Relaxed structures from a DFT study of Re on C's site in SiC (P63mc)

They can include metastable forms and reference structures, such as a clean host or a free molecule. Learned potentials proposed many of the starting structures, and made any amorphous part.

A periodic cell (C47ReSi48, charge +2, net moment 1 μB), relaxed in HSE06:
96
Lattice="0 0 10.0772 9.2335 5.3309 0 0 10.6619 0" pbc="T T T"
Si 4.617 7.988 0.001
Si 6.155 10.67 0.002
Si 9.224 10.668 0.002
Re 0.802 11.06 1.516
C 1.535 2.576 1.865
C 3.088 5.276 1.884
C 6.199 5.353 1.87
C 1.571 7.912 1.891
C 4.601 7.992 1.892
C 7.626 8.072 1.885
C 9.231 10.645 1.892
C 3.066 10.668 1.893
C 6.135 10.699 1.887
C 4.633 13.333 1.884
C 7.741 13.359 1.876
Si 1.532 4.425 2.527
Si 4.658 4.434 2.515
Si 7.83 4.528 2.454
Si 3.109 7.034 2.524
Si 0.003 7.088 2.528
Si 6.135 7.117 2.521
Si 4.633 9.772 2.532
Si 7.656 9.831 2.524
Si 6.176 12.479 2.519
Si 3.127 12.449 2.567
Si 9.091 7.367 2.712
Si 1.776 9.506 2.777
C 1.546 4.436 4.411
C 4.628 4.439 4.4
C 0.013 7.105 4.418
C 3.089 7.094 4.414
C 6.158 7.116 4.411
C 4.626 9.778 4.419
C 7.692 9.79 4.411
C 3.078 12.434 4.442
C 6.163 12.451 4.406
C 7.73 15.124 4.376
C 9.222 7.154 4.518
C 1.587 9.73 4.563
Si 0.002 5.33 5.043
Si 3.094 5.321 5.037
Si 6.167 5.329 5.002
Si 4.621 7.995 5.043
Si 0.004 10.662 5.046
Si 6.162 10.68 5.041
Si 4.633 13.335 5.042
Si 7.704 13.34 5.01
Si 1.557 2.685 5.078
Si 1.557 7.936 5.099
Si 7.657 8.038 5.075
Si 3.119 10.666 5.097
C 4.619 2.668 6.926
C 3.074 5.323 6.923
C 6.135 5.323 6.883
C 4.613 7.997 6.928
C 7.672 8.031 6.93
C 6.149 10.671 6.927
C 9.232 10.66 6.928
C 7.686 13.323 6.898
C 1.542 2.669 6.955
C 9.221 5.332 6.95
C 1.552 7.964 6.954
C 3.086 10.666 6.968
Si 1.546 0.895 7.542
Si 6.157 3.558 7.543
Si 4.608 6.216 7.546
Si 7.627 6.254 7.472
Si 9.232 14.165 7.497
Si 3.091 3.557 7.561
Si 1.539 6.195 7.575
Si 3.083 8.875 7.565
Si 6.136 8.903 7.569
Si 9.224 8.893 7.558
Si 4.629 11.565 7.568
Si 7.691 11.55 7.551
C 7.583 6.273 9.345
C 6.159 3.56 9.443
C 4.598 6.22 9.445
C 7.69 11.549 9.449
C 9.227 14.157 9.394
C 1.542 0.895 9.463
C 3.086 3.559 9.451
C 1.534 6.212 9.466
C 3.08 8.878 9.457
C 6.142 8.899 9.461
C 9.223 8.891 9.452
C 4.625 11.563 9.457
Si 9.077 5.303 9.6
Si 1.538 2.708 10.033
Si 3.121 10.64 10.044
Si 4.621 2.673 10.076
Si 3.074 5.328 10.075
Si 6.123 5.332 10.063
Si 1.552 7.988 10.07
Si 7.681 8.017 10.065
Si 7.681 13.316 10.072

A periodic cell (C47ReSi48, charge +1, net moment 2 μB), relaxed in HSE06:
96
Lattice="0 0 10.0772 9.2335 5.3309 0 0 10.6619 0" pbc="T T T"
Si 4.609 2.677 0.006
Si 0 5.332 0.001
Si 3.073 5.341 0.004
Si 4.625 8.009 0.006
Si 3.085 10.672 0
Si 6.162 10.67 0.003
Re 0.007 9.745 1.553
C 1.531 2.612 1.873
C 4.623 2.676 1.895
C 3.018 5.332 1.889
C 6.027 5.353 1.894
C 7.702 7.938 1.871
C 1.528 8.003 1.893
C 4.611 8.009 1.895
C 9.232 10.648 1.886
C 3.207 10.687 1.897
C 6.212 10.654 1.887
C 7.699 13.334 1.894
Si 0.001 1.56 2.426
Si 1.508 4.403 2.511
Si 4.532 4.447 2.524
Si 3.073 7.102 2.529
Si 6.136 7.115 2.521
Si 7.723 9.729 2.511
Si 4.702 9.778 2.524
Si 3.095 12.447 2.524
Si 6.153 12.431 2.529
Si 9.231 12.403 2.566
Si 7.365 4.418 2.72
Si 1.874 9.752 2.729
C 0 1.731 4.364
C 1.528 4.433 4.401
C 4.596 4.437 4.415
C -0.001 7.114 4.444
C 3.077 7.098 4.42
C 6.149 7.101 4.414
C 4.637 9.767 4.415
C 7.704 9.764 4.401
C 3.084 12.432 4.417
C 6.154 12.428 4.42
C 7.628 4.425 4.531
C 1.606 9.757 4.537
Si 1.526 2.653 4.999
Si 4.615 2.663 5.045
Si 0 5.318 5.04
Si 3.062 5.32 5.041
Si 4.62 7.994 5.044
Si 7.708 7.983 4.999
Si 0 10.652 5.029
Si 6.172 10.651 5.041
Si 6.099 5.343 5.086
Si 1.556 7.973 5.085
Si 3.136 10.675 5.089
Si 7.678 13.305 5.084
C 0 0.014 6.932
C 1.539 2.687 6.884
C 4.619 2.673 6.931
C 0 5.335 6.926
C 3.069 5.34 6.928
C 6.117 5.342 6.942
C 4.615 8.004 6.93
C 7.695 8.018 6.884
C 3.117 10.673 6.944
C 6.165 10.671 6.929
C 1.54 7.997 6.961
C 7.695 13.329 6.96
Si 1.584 0.927 7.487
Si 0.001 3.557 7.541
Si 7.652 6.258 7.486
Si 6.159 8.895 7.549
Si 3.077 3.565 7.55
Si 6.148 3.565 7.564
Si 1.534 6.216 7.568
Si 4.596 6.236 7.576
Si 0.001 8.893 7.554
Si 3.088 8.896 7.565
Si 7.702 11.547 7.568
Si 4.64 11.566 7.577
C 1.611 0.959 9.356
C 0.001 3.56 9.443
C 3.084 3.577 9.448
C 7.625 6.287 9.355
C 6.152 8.906 9.446
C 6.147 3.57 9.457
C 1.536 6.221 9.457
C 4.608 6.235 9.467
C 0.001 8.894 9.464
C 3.089 8.901 9.458
C 4.628 11.565 9.468
C 7.7 11.553 9.458
Si 0 0.178 9.706
Si 1.552 2.692 10.067
Si 6.147 5.34 10.076
Si 1.574 7.991 10.053
Si 7.682 8.021 10.065
Si 7.659 13.323 10.054

A periodic cell (C47ReSi48, net moment 1 μB), relaxed in HSE06:
96
Lattice="0 0 10.0772 9.2335 5.3309 0 0 10.6619 0" pbc="T T T"
Si 4.608 2.668 0.003
Si 3.063 5.325 0.008
Si 1.52 8.008 0.017
Si 4.606 7.986 0.009
Si 7.679 7.989 0.008
Si 6.145 10.664 0.01
Si 9.216 10.66 0.011
Re 0.836 11.052 1.498
C 1.55 2.655 1.892
C 3.107 5.29 1.891
C 6.217 5.354 1.865
C 1.585 7.889 1.917
C 4.607 7.995 1.897
C 7.621 8.085 1.904
C 3.093 10.659 1.909
C 6.142 10.704 1.893
C 9.231 10.651 1.898
C 4.631 13.332 1.886
C 7.749 13.366 1.869
Si 7.937 15.239 2.394
Si 1.546 4.431 2.527
Si 4.673 4.437 2.506
Si 3.113 7.041 2.531
Si 0.009 7.09 2.525
Si 6.145 7.12 2.517
Si 4.625 9.781 2.532
Si 7.662 9.826 2.529
Si 6.182 12.487 2.509
Si 3.099 12.445 2.565
Si 9.105 7.303 2.68
Si 1.706 9.522 2.787
C 1.549 4.448 4.42
C 4.632 4.434 4.396
C 0.013 7.105 4.422
C 3.099 7.086 4.425
C 6.159 7.115 4.412
C 4.635 9.776 4.426
C 7.691 9.799 4.42
C 3.072 12.43 4.445
C 6.161 12.454 4.401
C 7.744 15.13 4.352
C 9.209 7.175 4.518
C 1.605 9.702 4.59
Si 0.004 5.333 5.046
Si 3.098 5.316 5.041
Si 6.18 5.322 4.985
Si 4.626 7.994 5.046
Si 0.022 10.672 5.019
Si 6.161 10.683 5.042
Si 4.625 13.33 5.038
Si 7.704 13.353 4.994
Si 1.542 2.684 5.072
Si 1.565 7.93 5.108
Si 7.664 8.04 5.073
Si 3.114 10.655 5.096
C 4.611 2.664 6.927
C 3.071 5.317 6.931
C 6.13 5.317 6.868
C 9.214 5.328 6.919
C 4.608 7.995 6.934
C 7.662 8.029 6.931
C 6.143 10.669 6.932
C 9.227 10.656 6.935
C 7.676 13.32 6.882
C 1.533 2.666 6.952
C 1.545 7.952 6.961
C 3.08 10.661 6.969
Si 6.152 3.555 7.538
Si 4.607 6.211 7.547
Si 7.63 6.241 7.465
Si 9.219 14.173 7.491
Si 1.526 0.885 7.554
Si 3.078 3.548 7.568
Si 1.534 6.193 7.589
Si 3.071 8.872 7.573
Si 6.134 8.897 7.578
Si 9.216 8.883 7.565
Si 4.616 11.559 7.574
Si 7.685 11.551 7.55
C 7.551 6.264 9.311
C 1.532 0.891 9.438
C 6.145 3.554 9.44
C 4.583 6.216 9.445
C 7.679 11.54 9.448
C 9.197 14.145 9.353
C 3.071 3.553 9.457
C 1.524 6.214 9.479
C 3.067 8.87 9.463
C 6.136 8.892 9.469
C 9.211 8.883 9.459
C 4.613 11.556 9.462
Si 9.016 5.282 9.717
Si 1.516 2.686 10.062
Si 6.114 5.335 10.06
Si 3.095 10.635 10.058
Si 7.679 13.31 10.065

A periodic cell (C47ReSi48, charge -1), relaxed in HSE06:
96
Lattice="0 0 10.0772 9.2335 5.3309 0 0 10.6619 0" pbc="T T T"
Si 4.604 2.658 0.002
Si 3.067 5.321 0.01
Si 1.509 8.013 0.026
Si 4.603 7.983 0.012
Si 7.693 7.963 0.024
Si 6.141 10.657 0.01
Si 9.216 10.657 0.012
Re 0.848 11.148 1.549
C 1.545 2.687 1.902
C 4.628 2.672 1.885
C 3.118 5.287 1.893
C 6.229 5.359 1.865
C 1.592 7.848 1.919
C 4.603 7.994 1.899
C 7.595 8.115 1.917
C 3.1 10.658 1.901
C 6.136 10.717 1.893
C 9.225 10.652 1.899
C 7.754 13.377 1.865
Si 8.002 15.281 2.368
Si 1.55 4.437 2.525
Si 4.683 4.438 2.502
Si 3.115 7.034 2.532
Si 0.006 7.087 2.519
Si 6.141 7.123 2.518
Si 4.616 9.787 2.525
Si 7.65 9.84 2.532
Si 6.184 12.498 2.502
Si 3.088 1.783 2.569
Si 9.071 7.339 2.702
Si 1.657 9.514 2.705
C 7.75 4.474 4.342
C 3.068 1.771 4.447
C 4.635 4.435 4.396
C 1.551 4.457 4.422
C 0.01 7.105 4.417
C 3.102 7.085 4.426
C 6.158 7.117 4.417
C 4.636 9.776 4.422
C 7.688 9.805 4.426
C 6.159 12.458 4.396
C 9.2 7.2 4.54
C 1.603 9.697 4.542
Si 0.031 0.017 4.996
Si 4.623 2.668 5.036
Si 0.004 5.338 5.046
Si 3.101 5.319 5.042
Si 6.19 5.322 4.983
Si 4.625 7.996 5.046
Si 6.157 10.687 5.042
Si 7.704 13.36 4.984
Si 1.538 2.693 5.076
Si 1.565 7.939 5.091
Si 7.659 8.046 5.09
Si 3.102 10.646 5.076
C 4.609 2.66 6.925
C 3.074 5.315 6.933
C 6.136 5.315 6.871
C 9.222 5.324 6.902
C 1.544 7.949 6.948
C 4.607 7.994 6.935
C 7.657 8.023 6.947
C 6.14 10.666 6.933
C 9.227 10.654 6.935
C 7.672 13.318 6.871
C 1.533 2.666 6.954
C 3.076 10.655 6.954
Si 6.152 3.551 7.537
Si 4.612 6.209 7.549
Si 7.649 6.225 7.483
Si 7.683 11.55 7.549
Si 9.216 14.172 7.484
Si 1.524 0.879 7.56
Si 3.076 3.545 7.573
Si 1.534 6.194 7.588
Si 3.065 8.87 7.571
Si 6.132 8.892 7.588
Si 9.215 8.88 7.571
Si 4.609 11.552 7.573
C 7.589 6.23 9.329
C 9.189 14.119 9.329
C 1.54 0.889 9.429
C 6.142 3.546 9.439
C 4.591 6.211 9.445
C 7.675 11.532 9.446
C 3.068 3.547 9.459
C 1.527 6.208 9.477
C 3.063 8.863 9.462
C 6.14 8.879 9.476
C 9.207 8.882 9.461
C 4.607 11.545 9.459
Si 9.064 5.233 9.808
Si 1.505 2.678 10.068
Si 6.129 5.331 10.061
Si 3.073 10.626 10.067
Si 7.681 13.304 10.061

A periodic cell (C47ReSi48, charge +3), relaxed in DD-RSH-CAM:
96
Lattice="0 0 10.0772 9.2335 5.3309 0 0 10.6619 0" pbc="T T T"
Si 1.525 2.706 0.042
Si 3.068 5.34 0.022
Si 1.544 7.998 0.041
Si 4.607 7.997 0.023
Si 3.076 10.649 0.041
Si 6.14 10.656 0.022
Si 9.231 10.675 0.022
Si 4.599 13.315 0.022
Si 7.647 13.312 0.043
Re 8.634 5.672 1.212
C 1.606 2.72 1.933
C 0.029 5.306 1.908
C 6.288 5.349 1.856
C 3.135 5.354 1.907
C 7.739 7.859 1.855
C 1.515 8.003 1.917
C 4.62 7.988 1.908
C 6.159 10.587 1.906
C 3.055 10.669 1.917
C 7.673 13.23 1.933
C 4.647 13.306 1.909
Si 4.654 4.411 2.531
Si 3.082 7.124 2.546
Si 7.733 9.744 2.531
Si 1.453 9.815 2.511
Si 4.6 9.75 2.544
Si 1.595 4.479 2.554
Si 0.004 7.069 2.553
Si 6.149 7.104 2.554
Si 3.106 12.442 2.553
Si 6.146 12.359 2.555
Si 0.137 1.916 2.701
Si 7.634 14.906 2.7
C 1.548 4.449 4.439
C 4.624 4.436 4.415
C 3.076 7.109 4.433
C 6.16 7.098 4.437
C 1.515 9.781 4.44
C 4.609 9.764 4.432
C 7.698 9.759 4.414
C 3.081 12.439 4.442
C 6.148 12.417 4.44
C 9.229 12.426 4.442
C 0.016 1.793 4.533
C 7.682 15.072 4.532
Si 1.536 7.987 5.04
Si 3.08 10.66 5.04
Si 1.578 2.694 5.084
Si 0.004 5.321 5.06
Si 3.083 5.336 5.053
Si 6.128 5.327 5.064
Si 4.608 7.995 5.057
Si 7.679 8.012 5.064
Si 6.149 10.645 5.053
Si 0.006 10.652 5.075
Si 4.622 13.32 5.06
Si 7.684 13.27 5.085
C 4.612 2.664 6.948
C 3.077 5.331 6.942
C 6.121 5.321 6.94
C 1.544 7.981 6.939
C 4.604 7.998 6.944
C 7.68 8.021 6.94
C 3.091 10.656 6.938
C 6.151 10.654 6.942
C 9.227 10.657 6.947
C 1.553 2.701 6.956
C 7.666 13.29 6.957
C 9.232 15.988 7.084
Si 1.648 0.965 7.524
Si 7.583 6.277 7.499
Si 9.217 14.079 7.526
Si 0 3.567 7.579
Si 3.097 3.574 7.595
Si 1.54 6.201 7.58
Si 4.588 6.231 7.577
Si 3.074 8.882 7.585
Si 6.127 8.896 7.577
Si 7.683 11.516 7.595
Si 4.629 11.551 7.58
Si 6.139 14.202 7.578
Si 0.014 10.652 9.085
C 7.625 6.255 9.397
C 1.539 0.921 9.494
C 3.07 3.56 9.488
C 1.53 6.232 9.475
C 4.595 6.227 9.466
C 3.063 8.889 9.479
C 6.135 8.893 9.466
C 9.231 8.899 9.468
C 4.6 11.545 9.475
C 7.682 11.547 9.487
C 6.138 14.204 9.467
C 9.2 14.198 9.499
Si 6.099 5.308 10.037
Si 7.681 8.047 10.037

A periodic cell (C47ReSi48, charge +2, net moment 1 μB), relaxed in DD-RSH-CAM:
96
Lattice="0 0 10.0772 9.2335 5.3309 0 0 10.6619 0" pbc="T T T"
Si 4.617 7.989 0.001
Si 6.155 10.669 0.001
Si 9.224 10.668 0.002
Re 0.795 11.057 1.518
C 1.536 2.576 1.864
C 3.087 5.277 1.884
C 6.196 5.353 1.87
C 1.57 7.913 1.89
C 4.601 7.991 1.891
C 7.625 8.07 1.884
C 9.231 10.645 1.892
C 3.071 10.668 1.891
C 6.137 10.698 1.887
C 4.632 13.333 1.884
C 7.74 13.358 1.877
Si 1.531 4.425 2.527
Si 4.656 4.433 2.515
Si 7.824 4.526 2.458
Si 3.107 7.035 2.524
Si 0.003 7.088 2.529
Si 6.135 7.117 2.522
Si 4.635 9.771 2.532
Si 7.657 9.83 2.524
Si 6.174 12.478 2.52
Si 3.126 12.447 2.566
Si 9.093 7.366 2.71
Si 1.778 9.509 2.775
C 1.545 4.436 4.411
C 4.627 4.439 4.4
C 0.013 7.106 4.419
C 3.089 7.095 4.414
C 6.158 7.116 4.411
C 4.627 9.777 4.42
C 7.693 9.79 4.411
C 3.078 12.434 4.441
C 6.163 12.45 4.407
C 7.728 15.123 4.379
C 9.222 7.153 4.518
C 1.587 9.731 4.561
Si 0.002 5.33 5.043
Si 3.093 5.321 5.037
Si 6.165 5.329 5.003
Si 4.622 7.995 5.043
Si 0.002 10.661 5.045
Si 6.162 10.679 5.041
Si 4.633 13.335 5.042
Si 7.703 13.339 5.011
Si 1.557 2.685 5.077
Si 1.557 7.937 5.098
Si 7.658 8.037 5.074
Si 3.119 10.666 5.094
C 4.619 2.668 6.926
C 3.074 5.323 6.923
C 6.135 5.323 6.884
C 4.614 7.997 6.928
C 7.672 8.031 6.93
C 6.15 10.67 6.927
C 9.232 10.66 6.928
C 7.686 13.323 6.9
C 1.542 2.67 6.953
C 9.222 5.332 6.95
C 1.552 7.965 6.953
C 3.087 10.666 6.966
Si 1.548 0.896 7.541
Si 6.157 3.558 7.544
Si 4.608 6.217 7.547
Si 7.628 6.254 7.473
Si 9.232 14.166 7.498
Si 3.091 3.558 7.561
Si 1.539 6.196 7.575
Si 3.083 8.876 7.564
Si 6.137 8.902 7.569
Si 9.225 8.893 7.557
Si 7.691 11.55 7.551
Si 4.629 11.565 7.568
C 7.584 6.272 9.347
C 6.158 3.56 9.444
C 4.598 6.22 9.446
C 7.69 11.55 9.45
C 9.227 14.158 9.396
C 1.546 0.897 9.46
C 3.087 3.56 9.451
C 1.534 6.214 9.467
C 3.081 8.878 9.456
C 6.144 8.898 9.462
C 9.224 8.892 9.451
C 4.625 11.563 9.457
Si 9.082 5.306 9.6
Si 1.538 2.708 10.032
Si 3.12 10.64 10.044
Si 4.621 2.672 10.076
Si 3.073 5.329 10.075
Si 6.123 5.332 10.063
Si 1.553 7.99 10.07
Si 7.683 8.017 10.064
Si 7.68 13.316 10.072

A periodic cell (C47ReSi48, charge +1, net moment 2 μB), relaxed in DD-RSH-CAM:
96
Lattice="0 0 10.0772 9.2335 5.3309 0 0 10.6619 0" pbc="T T T"
Si 4.611 2.678 0.004
Si 0 5.333 0.001
Si 3.072 5.341 0.004
Si 4.624 8.009 0.005
Si 3.087 10.673 -0.001
Si 6.163 10.669 0.003
Re 0.01 9.762 1.556
C 1.533 2.614 1.872
C 4.622 2.675 1.893
C 3.02 5.331 1.889
C 6.024 5.353 1.893
C 7.699 7.94 1.87
C 1.531 8.001 1.893
C 4.612 8.008 1.893
C 9.232 10.648 1.886
C 3.209 10.687 1.895
C 6.21 10.653 1.887
C 7.697 13.332 1.895
Si 0.001 1.57 2.429
Si 1.508 4.404 2.512
Si 4.533 4.445 2.527
Si 3.076 7.101 2.531
Si 6.135 7.113 2.522
Si 7.722 9.731 2.512
Si 4.701 9.776 2.526
Si 3.095 12.445 2.524
Si 6.15 12.43 2.531
Si 9.231 12.405 2.563
Si 7.355 4.412 2.723
Si 1.883 9.746 2.731
C 0 1.731 4.367
C 1.527 4.432 4.401
C 4.593 4.436 4.418
C -0.001 7.114 4.442
C 3.077 7.098 4.422
C 6.149 7.1 4.415
C 4.639 9.767 4.418
C 7.705 9.763 4.401
C 3.084 12.431 4.417
C 6.154 12.428 4.422
C 7.626 4.425 4.533
C 1.607 9.757 4.539
Si 1.527 2.652 5
Si 0 5.319 5.041
Si 3.059 5.32 5.042
Si 4.62 7.993 5.044
Si 7.707 7.983 4.999
Si 0 10.649 5.027
Si 6.174 10.65 5.042
Si 4.614 13.324 5.045
Si 6.097 5.343 5.085
Si 1.554 7.972 5.085
Si 3.138 10.674 5.088
Si 7.679 13.304 5.083
C 0 0.015 6.928
C 1.539 2.686 6.885
C 4.619 2.673 6.932
C 0 5.334 6.928
C 3.068 5.34 6.929
C 6.118 5.342 6.942
C 4.615 8.004 6.931
C 7.695 8.017 6.885
C 3.117 10.673 6.944
C 6.166 10.671 6.929
C 1.541 7.998 6.961
C 7.693 13.329 6.96
Si 1.582 0.926 7.486
Si 0.001 3.556 7.542
Si 3.077 3.564 7.549
Si 7.654 6.256 7.485
Si 0.001 8.894 7.549
Si 6.159 8.895 7.548
Si 6.147 3.566 7.565
Si 1.534 6.216 7.568
Si 4.596 6.235 7.575
Si 3.088 8.896 7.566
Si 7.702 11.548 7.568
Si 4.64 11.565 7.576
C 1.614 0.959 9.355
C 0.001 3.561 9.443
C 3.085 3.576 9.448
C 7.623 6.288 9.354
C 6.152 8.906 9.445
C 6.149 3.571 9.458
C 1.536 6.222 9.457
C 4.606 6.235 9.466
C 0.001 8.894 9.459
C 3.087 8.902 9.459
C 4.63 11.565 9.466
C 7.701 11.554 9.457
Si 0.001 0.179 9.692
Si 1.552 2.692 10.066
Si 6.146 5.342 10.075
Si 1.572 7.992 10.053
Si 7.682 8.021 10.064
Si 7.661 13.324 10.055

A periodic cell (C47ReSi48, net moment 1 μB), relaxed in DD-RSH-CAM:
96
Lattice="0 0 10.0772 9.2335 5.3309 0 0 10.6619 0" pbc="T T T"
Si 4.608 2.668 0.003
Si 3.063 5.326 0.009
Si 1.52 8.009 0.017
Si 4.606 7.987 0.009
Si 7.68 7.989 0.007
Si 6.145 10.664 0.01
Si 9.216 10.66 0.011
Re 0.833 11.046 1.497
C 1.551 2.658 1.892
C 3.107 5.291 1.892
C 6.216 5.354 1.865
C 1.585 7.891 1.916
C 4.607 7.995 1.897
C 7.623 8.083 1.903
C 3.094 10.659 1.91
C 6.143 10.703 1.894
C 9.231 10.651 1.898
C 4.631 13.332 1.886
C 7.749 13.366 1.87
Si 7.936 15.238 2.394
Si 1.546 4.433 2.527
Si 4.672 4.437 2.506
Si 3.112 7.042 2.531
Si 0.008 7.09 2.525
Si 6.145 7.12 2.517
Si 4.626 9.781 2.532
Si 7.663 9.825 2.528
Si 6.181 12.486 2.51
Si 3.099 12.445 2.564
Si 9.108 7.301 2.678
Si 1.706 9.523 2.789
C 1.549 4.448 4.42
C 4.631 4.434 4.396
C 0.013 7.105 4.422
C 3.099 7.087 4.425
C 6.159 7.115 4.412
C 4.635 9.776 4.426
C 7.692 9.798 4.419
C 3.072 12.43 4.445
C 6.161 12.454 4.401
C 7.742 15.129 4.352
C 9.21 7.174 4.516
C 1.605 9.702 4.592
Si 0.004 5.333 5.045
Si 3.097 5.316 5.041
Si 6.179 5.322 4.985
Si 4.626 7.994 5.045
Si 0.021 10.67 5.018
Si 6.162 10.683 5.042
Si 4.625 13.33 5.038
Si 7.704 13.352 4.994
Si 1.542 2.684 5.071
Si 1.565 7.93 5.108
Si 7.665 8.039 5.072
Si 3.114 10.655 5.097
C 4.611 2.664 6.927
C 3.07 5.317 6.931
C 6.129 5.317 6.868
C 9.214 5.328 6.919
C 4.608 7.995 6.934
C 7.662 8.029 6.93
C 6.143 10.669 6.932
C 9.227 10.656 6.935
C 7.676 13.32 6.882
C 1.533 2.666 6.951
C 1.545 7.951 6.961
C 3.08 10.661 6.969
Si 6.152 3.555 7.538
Si 4.607 6.211 7.547
Si 7.63 6.241 7.465
Si 9.219 14.173 7.491
Si 1.526 0.885 7.554
Si 3.078 3.549 7.569
Si 1.534 6.193 7.589
Si 3.071 8.872 7.573
Si 6.134 8.897 7.577
Si 9.217 8.883 7.565
Si 4.616 11.559 7.574
Si 7.685 11.551 7.551
C 7.55 6.266 9.31
C 1.531 0.892 9.438
C 6.145 3.554 9.441
C 4.583 6.217 9.445
C 7.679 11.54 9.448
C 9.197 14.145 9.354
C 3.071 3.553 9.457
C 1.524 6.214 9.479
C 3.068 8.871 9.464
C 6.137 8.892 9.469
C 9.212 8.884 9.459
C 4.613 11.556 9.462
Si 9.014 5.283 9.715
Si 1.517 2.685 10.063
Si 6.114 5.335 10.06
Si 3.094 10.636 10.059
Si 7.679 13.311 10.066

A periodic cell (C47ReSi48, charge -1), relaxed in DD-RSH-CAM:
96
Lattice="0 0 10.0772 9.2335 5.3309 0 0 10.6619 0" pbc="T T T"
Si 4.605 2.659 0.002
Si 3.067 5.321 0.01
Si 1.509 8.012 0.025
Si 4.603 7.983 0.011
Si 7.693 7.964 0.024
Si 6.142 10.657 0.01
Si 9.216 10.657 0.011
Re 0.844 11.145 1.551
C 1.545 2.688 1.902
C 4.628 2.672 1.885
C 3.118 5.287 1.893
C 6.229 5.358 1.866
C 1.591 7.848 1.919
C 4.603 7.994 1.899
C 7.595 8.114 1.917
C 3.1 10.658 1.901
C 6.136 10.716 1.893
C 9.225 10.651 1.899
C 7.754 13.377 1.866
Si 8.002 15.28 2.368
Si 1.55 4.437 2.525
Si 4.682 4.437 2.502
Si 3.114 7.035 2.532
Si 0.006 7.087 2.519
Si 6.141 7.123 2.518
Si 4.616 9.787 2.525
Si 7.65 9.839 2.532
Si 6.183 12.497 2.502
Si 3.088 1.784 2.568
Si 9.071 7.337 2.702
Si 1.655 9.514 2.704
C 7.748 4.473 4.342
C 3.067 1.77 4.446
C 4.635 4.435 4.396
C 1.551 4.458 4.422
C 0.009 7.105 4.418
C 3.102 7.086 4.426
C 6.158 7.117 4.417
C 4.636 9.776 4.422
C 7.688 9.804 4.426
C 6.159 12.457 4.396
C 9.2 7.199 4.54
C 1.602 9.697 4.541
Si 0.03 0.017 4.995
Si 4.623 2.668 5.036
Si 0.004 5.338 5.046
Si 3.1 5.319 5.042
Si 6.189 5.322 4.984
Si 4.625 7.995 5.046
Si 6.157 10.686 5.042
Si 7.704 13.36 4.984
Si 1.538 2.693 5.075
Si 1.565 7.94 5.091
Si 7.659 8.046 5.09
Si 3.102 10.646 5.076
C 4.609 2.66 6.925
C 3.074 5.315 6.933
C 6.136 5.316 6.871
C 9.222 5.324 6.902
C 1.544 7.949 6.948
C 4.607 7.994 6.935
C 7.657 8.023 6.947
C 6.141 10.665 6.932
C 9.227 10.654 6.935
C 7.672 13.318 6.872
C 1.533 2.666 6.953
C 3.076 10.655 6.954
Si 6.152 3.551 7.537
Si 4.612 6.209 7.549
Si 7.649 6.225 7.484
Si 7.684 11.55 7.549
Si 9.216 14.172 7.484
Si 1.525 0.879 7.559
Si 3.076 3.545 7.573
Si 1.534 6.194 7.588
Si 3.065 8.87 7.571
Si 6.132 8.892 7.588
Si 9.215 8.88 7.571
Si 4.609 11.553 7.573
C 7.59 6.23 9.329
C 9.19 14.12 9.33
C 1.541 0.889 9.43
C 6.143 3.546 9.44
C 4.592 6.212 9.445
C 7.676 11.532 9.446
C 3.069 3.548 9.459
C 1.527 6.208 9.477
C 3.063 8.864 9.462
C 6.14 8.88 9.477
C 9.208 8.882 9.462
C 4.608 11.546 9.459
Si 9.065 5.234 9.809
Si 1.507 2.678 10.068
Si 6.13 5.331 10.061
Si 3.073 10.628 10.067
Si 7.681 13.304 10.061

A periodic cell (C47ReSi48, charge +1, net moment 2 μB), relaxed in HSE06:
96
Lattice="0 0 10.0772 9.2335 5.3309 0 0 10.6619 0" pbc="T T T"
Si 4.614 2.664 0
Si 3.074 5.324 0.003
Si 4.609 7.985 0.005
Si 6.147 10.662 0.003
Si 9.22 10.662 0.005
Re 0.784 11.113 1.563
C 1.536 2.661 1.894
C 4.626 2.671 1.884
C 3.105 5.288 1.888
C 6.208 5.352 1.87
C 1.581 7.871 1.894
C 4.605 7.994 1.894
C 7.608 8.096 1.893
C 3.073 10.662 1.893
C 6.131 10.706 1.888
C 9.226 10.652 1.894
C 7.739 13.361 1.87
Si 7.878 15.209 2.428
Si 1.544 4.448 2.53
Si 4.664 4.436 2.512
Si 3.115 7.035 2.527
Si 0.001 7.088 2.522
Si 6.139 7.118 2.522
Si 4.624 9.776 2.53
Si 7.65 9.84 2.527
Si 6.173 12.483 2.512
Si 3.106 1.793 2.566
Si 9.086 7.416 2.726
Si 1.73 9.49 2.728
C 3.072 1.773 4.443
C 1.547 4.448 4.421
C 4.63 4.438 4.401
C 7.734 4.465 4.365
C 0.009 7.105 4.415
C 3.094 7.091 4.418
C 6.158 7.117 4.415
C 4.625 9.778 4.421
C 7.688 9.795 4.418
C 6.158 12.452 4.401
C 9.213 7.174 4.535
C 1.587 9.722 4.536
Si 0.01 0.006 5.027
Si 4.628 2.671 5.042
Si 0.001 5.334 5.045
Si 3.096 5.321 5.042
Si 6.173 5.327 5
Si 4.62 7.995 5.045
Si 6.156 10.682 5.042
Si 7.7 13.344 5
Si 1.551 2.691 5.084
Si 1.558 7.939 5.088
Si 7.654 8.041 5.087
Si 3.107 10.659 5.084
C 4.613 2.663 6.928
C 3.075 5.318 6.929
C 6.138 5.32 6.885
C 9.221 5.323 6.926
C 1.548 7.958 6.944
C 4.609 7.994 6.931
C 7.666 8.023 6.943
C 6.143 10.665 6.929
C 9.228 10.656 6.931
C 7.677 13.317 6.885
C 1.537 2.666 6.961
C 3.078 10.659 6.961
Si 1.532 0.884 7.549
Si 6.154 3.553 7.541
Si 4.61 6.212 7.549
Si 7.644 6.236 7.486
Si 7.685 11.547 7.549
Si 9.223 14.163 7.487
Si 3.085 3.551 7.568
Si 1.538 6.193 7.575
Si 3.074 8.871 7.565
Si 6.133 8.896 7.575
Si 9.22 8.887 7.565
Si 4.618 11.557 7.568
C 6.151 3.551 9.442
C 4.599 6.214 9.447
C 7.602 6.247 9.354
C 7.681 11.537 9.447
C 9.211 14.122 9.355
C 1.535 0.886 9.458
C 3.079 3.551 9.457
C 1.533 6.203 9.466
C 3.069 8.87 9.458
C 6.138 8.888 9.465
C 9.216 8.885 9.458
C 4.615 11.553 9.457
Si 9.081 5.244 9.703
Si 1.526 2.699 10.053
Si 6.128 5.329 10.064
Si 1.533 7.984 10.076
Si 7.68 7.998 10.076
Si 3.1 10.635 10.052
Si 7.679 13.305 10.064
